Relaxed structures from a DFT study of the gas-phase ligand exchange PtCl2(CO)2 + Zn(C2H5)2 → Pt(C2H5)Cl(CO)2 + Zn(C2H5)Cl

They can include metastable forms and fragments. Learned potentials proposed many of the starting structures.

A free molecule (4 C, 1 Cl, 5 H, 2 O and 1 Pt atoms, singlet), relaxed in ωB97X-D3(BJ):
13
pbc="F F F"
Pt 0.676 -0.011 -0.877
C -0.78 -0.739 0.414
H -0.528 -1.802 0.543
H -1.79 -0.692 -0.023
C -0.74 -0.004 1.753
H 0.254 -0.078 2.218
H -1.473 -0.439 2.455
H -0.984 1.066 1.645
C 2.247 0.584 -2
O 3.164 0.878 -2.587
C -0.694 0.981 -1.672
O -1.546 1.574 -2.133
Cl 2.193 -1.319 0.264

The products' complex (6 C, 2 Cl, 10 H, 2 O, 1 Pt and 1 Zn atoms, singlet), relaxed in ωB97X-D3(BJ):
22
pbc="F F F"
Pt -2.021 -1.181 0.107
C -3.714 -0.087 0.392
O -4.626 0.551 0.565
C -2.691 -2.435 -1.099
O -3.077 -3.208 -1.834
Cl -1.785 1.508 -1.621
Cl -0.961 0.228 1.659
Zn -0.181 1.785 -0.16
C -0.202 -2.164 -0.098
H 0.156 -2.312 0.933
H -0.311 -3.164 -0.543
C 0.792 -1.337 -0.911
H 0.396 -1.059 -1.901
H 1.073 -0.412 -0.384
H 1.727 -1.9 -1.069
C 1.468 2.644 0.463
H 1.168 3.375 1.236
H 1.906 3.238 -0.357
C 2.511 1.678 1.04
H 3.376 2.21 1.472
H 2.087 1.046 1.838
H 2.909 0.997 0.269
